Relaxed point defects in MgNiSi2O6 (C2/c)

Each is one defect in a periodic cell, named by the atoms that it adds and removes. Nearby atoms may have rearranged, and its site needn't be the most stable one. Unless it was free, the lattice is the bulk crystal's, which may come from another functional.

One O vacancy (Mg8Ni8O47Si16), relaxed in r2SCAN+U:
79
Lattice="-10.0326 0 0.197 -1.9283 8.7012 4.9455 0 17.4023 0" pbc="T T T"
O -1.726 4.145 0.534
O -1.714 12.877 0.557
O -6.712 8.409 0.692
O -6.746 17.101 0.676
O -4.021 2.223 0.874
O -4.17 5.172 0.874
O -4.046 10.902 0.878
O -4.156 13.877 0.873
O -9.132 15.161 0.937
O -9.165 6.39 0.982
O -9.101 9.515 0.95
O -9.143 18.227 0.999
Mg -0.448 2.329 1.096
Si -3.329 9.501 1.115
Si -3.284 18.239 1.141
Si -8.428 4.997 1.237
Ni -0.49 7.856 1.221
Si -8.392 13.768 1.185
Ni -5.489 3.515 1.348
Mg -5.58 6.561 1.349
Ni -5.514 12.208 1.324
Mg -5.556 15.276 1.327
Mg -10.473 10.935 1.445
Ni -10.501 16.592 1.439
Si -2.659 5.151 1.453
Si -2.646 13.884 1.46
Si -7.623 9.44 1.606
Si -7.63 18.151 1.584
O -1.929 6.539 1.71
O -1.812 9.507 1.683
O -1.91 15.276 1.711
O -1.757 18.32 1.707
O -6.914 5.079 1.823
O -6.886 13.812 1.782
O -6.846 19.51 1.823
O -6.861 10.809 1.867
O -4.258 8.51 2.036
O -4.213 17.244 2.044
O -9.34 3.905 2.126
O -9.303 12.771 2.135
O -2.686 13.336 3.028
O -2.693 22.003 3.02
O -7.698 8.846 3.146
O -7.697 17.594 3.15
O -5.106 6.551 3.328
O -5.11 12.263 3.336
O -5.128 15.278 3.289
O -10.012 10.782 3.431
O -5.093 20.921 3.37
O -10.145 7.851 3.45
O -10.129 16.647 3.47
Si -4.321 7.919 3.58
Si -4.318 16.625 3.577
Si -9.314 12.19 3.694
Mg -1.479 15.189 3.724
Si -9.443 20.683 3.735
Mg -1.478 23.806 3.7
Mg -6.412 10.783 3.839
Ni -6.487 13.856 3.796
Mg -6.432 19.459 3.825
Ni -6.502 22.522 3.818
Ni -11.471 9.482 3.895
Si -3.603 12.299 3.909
Ni -11.194 18.533 3.87
Si -8.643 7.85 4.046
Si -3.585 20.989 3.958
O -2.839 10.913 4.114
Si -8.622 16.582 4.058
O -2.81 7.873 4.174
O -2.847 16.53 4.206
O -2.767 19.637 4.199
O -7.804 12.199 4.275
O -7.943 15.164 4.28
O -7.884 20.803 4.267
O -7.928 23.854 4.286
O -5.194 8.955 4.522
O -5.236 17.653 4.49
O -10.275 13.128 4.63
O -10.289 21.851 4.594
